Relaxed crystal structures

NaFeO3 (Imma), relaxed in r2SCAN+U:
{"group": "Imma", "cell": {"a": 5.281, "b": 7.455, "c": 5.284}, "sites": [["Na", "4e", 0, 0.25, 0.5001], ["Fe", "4a", 0, 0, 0], ["O", "4e", 0, 0.25, 0.0209], ["O", "8g", 0.25, 0.5104, 0.25]]}

RbFeO3 (Pnma), relaxed in r2SCAN+U:
{"group": "Pnma", "cell": {"a": 5.367, "b": 11.316, "c": 5.699}, "sites": [["Rb", "4a", 0, 0, 0], ["Fe", "4c", 0.9495, 0.25, 0.409], ["O", "4c", 0.1027, 0.25, 0.1403], ["O", "8d", 0.0064, 0.1245, 0.5388]]}

RbFeO3 (Pnma), relaxed in r2SCAN:
{"group": "Pnma", "cell": {"a": 5.316, "b": 11.34, "c": 5.69}, "sites": [["Rb", "4a", 0, 0, 0], ["Fe", "4c", 0.9479, 0.25, 0.4092], ["O", "4c", 0.1032, 0.25, 0.1427], ["O", "8d", 0.0067, 0.1258, 0.539]]}

FeAuO3 (Pnma), relaxed in r2SCAN+U:
{"group": "Pnma", "cell": {"a": 5.784, "b": 12.274, "c": 3.278}, "sites": [["Au", "4a", 0, 0, 0], ["Fe", "4c", 0.2513, 0.25, 0.5788], ["O", "4c", 0.4365, 0.25, 0.1132], ["O", "8d", 0.2293, 0.0896, 0.6839]]}

PtGeO3 (Pnma), no spin, relaxed in r2SCAN+U:
{"group": "Pnma", "cell": {"a": 5.448, "b": 9.627, "c": 4.468}, "sites": [["Pt", "4a", 0, 0, 0], ["Ge", "4c", 0.1225, 0.25, 0.4587], ["O", "4c", 0.3159, 0.25, 0.1478], ["O", "8d", 0.1896, 0.0936, 0.6561]]}

AgFeO3 (Pnma), relaxed in r2SCAN+U:
{"group": "Pnma", "cell": {"a": 5.778, "b": 12.107, "c": 3.276}, "sites": [["Ag", "4a", 0, 0, 0], ["Fe", "4c", 0.19, 0.25, 0.5764], ["O", "4c", 0.5096, 0.25, 0.4019], ["O", "8d", 0.2349, 0.0923, 0.7028]]}

AgFeO3 (Cmcm), relaxed in r2SCAN+U:
{"group": "Cmcm", "cell": {"a": 3.141, "b": 6.074, "c": 12.553}, "sites": [["Ag", "4a", 0, 0, 0], ["Fe", "4c", 0, 0.4251, 0.25], ["O", "4c", 0, 0.0991, 0.25], ["O", "8f", 0, 0.4118, 0.0934]]}

CuFeO3 (Pnma), relaxed in r2SCAN+U:
{"group": "Pnma", "cell": {"a": 5.37, "b": 11.533, "c": 3.349}, "sites": [["Cu", "4a", 0, 0, 0], ["Fe", "4c", 0.1858, 0.25, 0.5836], ["O", "4c", 0.5116, 0.25, 0.4024], ["O", "8d", 0.2214, 0.0824, 0.6784]]}
